Relaxed structures from a DFT study of star-C4 adsorbed on Si-terminated Mo3Si(110)

They can include metastable forms and reference structures, such as a clean host or a free molecule. Learned potentials proposed many of the starting structures, and made any amorphous part.

A slab (C4Mo48Si24), relaxed in rev-vdW-DF2 with the first 32 atoms held:
76
Lattice="11.9807 0 0 -3.9936 11.2955 0 0 0 22.5" pbc="T T F"
Si 5.99 0 6
Si 9.984 1.412 6
Si 1.997 2.824 6
Si 5.99 4.236 6
Si -1.997 5.648 6
Si 1.997 7.06 6
Si 5.99 8.472 6
Si -1.997 9.884 6
Mo 0.499 0.706 6.865
Mo 3.494 0.706 6.865
Mo -0.499 3.53 6.865
Mo 8.486 3.53 6.865
Mo 4.493 6.354 6.865
Mo 7.488 6.354 6.865
Mo 0.499 9.178 6.865
Mo 3.494 9.178 6.865
Mo 7.987 0.706 7.729
Mo 5.99 2.118 7.729
Mo 3.994 3.53 7.729
Mo 1.997 4.942 7.729
Mo 0 6.354 7.729
Mo -1.997 7.766 7.729
Mo 7.987 9.178 7.729
Mo 5.99 10.589 7.729
Mo 1.498 2.118 8.594
Mo 10.483 2.118 8.594
Mo 6.489 4.942 8.594
Mo 9.485 4.942 8.594
Mo 2.496 7.766 8.594
Mo 5.491 7.766 8.594
Mo -1.498 10.589 8.594
Mo 1.498 10.589 8.594
Si 4.012 1.412 9.43
Si 7.998 2.822 9.439
Si -0.004 4.231 9.415
Si 4.016 5.639 9.434
Si 7.995 7.071 9.437
Si 0.003 8.487 9.43
Si 4.008 9.87 9.434
Si 7.968 11.268 9.418
Mo 9.453 0.594 10.342
Mo 6.586 0.77 10.319
Mo 2.573 3.612 10.288
Mo 1.43 6.253 10.303
Mo -1.457 6.457 10.31
Mo -2.553 9.114 10.327
Mo 5.455 3.459 10.365
Mo 6.561 9.162 10.555
Mo 3.844 7.741 11.031
Mo 2.055 0.749 11.131
Mo 0.032 2.176 11.135
Mo 10.015 3.54 11.132
Mo 8.037 4.952 11.118
Mo 6.006 6.331 11.104
Mo 1.945 9.207 11.164
Mo -0.003 10.622 11.167
Mo 4.483 2.041 12.111
Mo 7.588 2.144 12.126
Mo 0.466 4.884 12.117
Mo 3.565 5.115 12.135
Mo -0.497 7.841 12.104
Mo 4.541 10.297 12.129
Mo 7.724 10.9 12.063
Mo 8.318 7.594 12.3
C 5.335 8.2 12.375
Si 6.12 0.048 12.703
Si 9.979 1.403 12.707
Si 2.1 2.942 12.689
Si -1.94 5.697 12.695
Si 1.91 7.012 12.683
Si -2.046 9.809 12.719
Si 6.031 4.095 12.834
C 5.347 5.798 13.147
C 5.96 7.102 13.223
Si 6.581 9.452 13.63
C 7.132 7.688 13.892

A slab (C4Mo48Si24), relaxed in rev-vdW-DF2 with the first 32 atoms held:
76
Lattice="11.9807 0 0 -3.9936 11.2955 0 0 0 22.5" pbc="T T F"
Si 5.99 0 6
Si 9.984 1.412 6
Si 1.997 2.824 6
Si 5.99 4.236 6
Si -1.997 5.648 6
Si 1.997 7.06 6
Si 5.99 8.472 6
Si -1.997 9.884 6
Mo 0.499 0.706 6.865
Mo 3.494 0.706 6.865
Mo -0.499 3.53 6.865
Mo 8.486 3.53 6.865
Mo 4.493 6.354 6.865
Mo 7.488 6.354 6.865
Mo 0.499 9.178 6.865
Mo 3.494 9.178 6.865
Mo 7.987 0.706 7.729
Mo 5.99 2.118 7.729
Mo 3.994 3.53 7.729
Mo 1.997 4.942 7.729
Mo 0 6.354 7.729
Mo -1.997 7.766 7.729
Mo 7.987 9.178 7.729
Mo 5.99 10.589 7.729
Mo 1.498 2.118 8.594
Mo 10.483 2.118 8.594
Mo 6.489 4.942 8.594
Mo 9.485 4.942 8.594
Mo 2.496 7.766 8.594
Mo 5.491 7.766 8.594
Mo -1.498 10.589 8.594
Mo 1.498 10.589 8.594
Si 0.012 0.004 9.4
Si 4.004 1.399 9.422
Si 8.005 2.836 9.448
Si -0.014 4.232 9.435
Si 3.996 5.655 9.41
Si 7.992 7.058 9.439
Si 0.002 8.5 9.456
Si 3.988 9.887 9.456
Mo 6.568 0.771 10.32
Mo 5.435 3.437 10.316
Mo 2.563 3.639 10.313
Mo 1.424 6.28 10.321
Mo -1.463 6.453 10.326
Mo 6.508 9.207 10.3
Mo 9.465 0.623 10.35
Mo -2.564 9.106 10.394
Mo 2.04 0.779 11.095
Mo 0.011 2.167 11.123
Mo 5.961 6.315 11.126
Mo 3.941 7.727 11.129
Mo 9.993 3.554 11.189
Mo 7.986 4.942 11.182
Mo 1.995 9.194 11.193
Mo 0.017 10.625 11.177
Mo 7.635 10.762 12.025
Mo 4.466 2.054 12.116
Mo 7.562 2.198 12.092
Mo 0.439 4.898 12.116
Mo 3.527 5.005 12.109
Mo -0.473 7.867 12.12
Mo 8.308 7.668 12.196
Mo 4.569 10.488 12.215
Si 6.108 0.069 12.712
Si 2.041 2.896 12.678
Si 5.941 4.166 12.688
Si -1.965 5.762 12.715
Si 1.918 7.004 12.697
Si 5.815 8.322 12.714
Si 9.973 1.399 12.831
Si -1.937 9.947 12.817
C 7.39 8.824 13.625
C 6.194 11.018 13.662
C -3.267 10.73 13.841
C 7.381 10.223 14.067

A slab (C4Mo48Si24), relaxed in rev-vdW-DF2 with the first 32 atoms held:
76
Lattice="11.9807 0 0 -3.9936 11.2955 0 0 0 22.5" pbc="T T F"
Si 5.99 0 6
Si 9.984 1.412 6
Si 1.997 2.824 6
Si 5.99 4.236 6
Si -1.997 5.648 6
Si 1.997 7.06 6
Si 5.99 8.472 6
Si -1.997 9.884 6
Mo 0.499 0.706 6.865
Mo 3.494 0.706 6.865
Mo -0.499 3.53 6.865
Mo 8.486 3.53 6.865
Mo 4.493 6.354 6.865
Mo 7.488 6.354 6.865
Mo 0.499 9.178 6.865
Mo 3.494 9.178 6.865
Mo 7.987 0.706 7.729
Mo 5.99 2.118 7.729
Mo 3.994 3.53 7.729
Mo 1.997 4.942 7.729
Mo 0 6.354 7.729
Mo -1.997 7.766 7.729
Mo 7.987 9.178 7.729
Mo 5.99 10.589 7.729
Mo 1.498 2.118 8.594
Mo 10.483 2.118 8.594
Mo 6.489 4.942 8.594
Mo 9.485 4.942 8.594
Mo 2.496 7.766 8.594
Mo 5.491 7.766 8.594
Mo -1.498 10.589 8.594
Mo 1.498 10.589 8.594
Si 4.002 1.4 9.416
Si -0.016 4.229 9.43
Si 3.993 5.64 9.417
Si 0.012 8.477 9.423
Si 3.983 9.883 9.43
Si 7.96 11.293 9.425
Si 7.982 2.871 9.484
Si 7.97 7.018 9.484
Mo 9.391 0.633 10.335
Mo 6.564 0.805 10.334
Mo 5.444 3.453 10.348
Mo 2.541 3.589 10.289
Mo 1.449 6.272 10.288
Mo -2.54 9.125 10.258
Mo -1.449 6.427 10.35
Mo 6.527 9.237 10.379
Mo 1.966 0.658 11.134
Mo 0.001 2.092 11.131
Mo 9.998 3.501 11.139
Mo 5.926 6.337 11.14
Mo 3.964 7.757 11.118
Mo 0.007 10.588 11.141
Mo 2.005 9.208 11.15
Mo 8.043 4.965 11.366
Mo 4.354 1.933 12.046
Mo -0.389 7.889 12.039
Mo 0.533 4.844 12.077
Mo 3.438 4.994 12.072
Mo 8.434 7.743 12.08
Mo 4.455 10.522 12.135
Mo 7.527 10.638 12.104
Mo 7.609 2.3 12.26
Si 6.071 0.1 12.709
Si 9.955 1.349 12.708
Si 2.005 2.819 12.668
Si 1.972 7.025 12.675
Si -2.034 9.795 12.681
Si -1.597 5.645 12.846
Si 5.495 3.942 12.88
Si 6.02 8.473 12.867
C 6.548 6.708 13.11
C 7.218 4.174 13.372
C 8.766 6.094 13.37
C 7.472 5.585 13.529
